Orthorhombic TiCo6Al6 from first principles

This crystal was derived from TiCu6Al6 (Immm; itself a constructed crystal) by replacing Cu by Co.

Method
We optimised the atoms and lattice with plane-wave r2SCAN in VASP, keeping the symmetry. For comparison we relaxed it with PBEsol (Quantum ESPRESSO) and the machine-learned potential PET-OMat-S.

Computing times, on virtual CPUs of a shared AMD EPYC server
Method | k-points | One run
r2SCAN (VASP) | 7×7×7 | not given
PBEsol (Quantum ESPRESSO) | 7×7×7 | 10 min on 16 CPUs
PET-OMat-S | n/a | under 1 s on 1 CPU
One run is the wall time to compute the 13-atom cell from scratch, at fixed geometry with those k-points, plus any analysis of its bands, orbitals and charges, which differs between methods.

r2SCAN tends to overstate a metal's moments. The density of states is a broadened average over interpolated bands, and can be 20% or more from the value at the Fermi level itself. The spins were started parallel, and another order may lie lower.

Properties
Property | Method and value
Formation energy (eV/atom) | r2SCAN gives −0.372, PBEsol gives −0.393, PET-OMat-S gives −0.401
Spin moment per atom (μB) | r2SCAN gives 0.71, PBEsol gives 0.25
Volume per atom (Å³) | r2SCAN gives 12.95, PBEsol gives 12.45, PET-OMat-S gives 12.91
Bulk modulus (GPa) | PET-OMat-S gives 141
Density of states within 0.4 eV of E_F (states/eV per atom) | r2SCAN gives 0.75, PBEsol gives 1.08

It has no band gap in r2SCAN, and the states at the Fermi level are mainly Co d. The force field EAM disagrees on the volume per atom, giving 14.62 Å³.

Stability
At 0 K, PET-OMat-S finds no imaginary vibration at the zone centre.

Structure
The crystal is orthorhombic (Immm). Its primitive cell in extended XYZ format, in Å:
13
Lattice="-2.4187 4.1687 4.1742 2.4187 -4.1687 4.1742 2.4187 4.1687 -4.1742" pbc="T T T"
Al 0 2.801 0
Al 0 5.537 0
Al 0 0 2.847
Al 0 0 5.501
Al 2.419 0 1.531
Al 0 4.169 2.643
Ti 0 0 0
Co 0 2.19 4.174
Co 2.419 1.979 0
Co 1.209 2.084 2.087
Co 1.209 2.084 -2.087
Co -1.209 2.084 2.087
Co 1.209 -2.084 2.087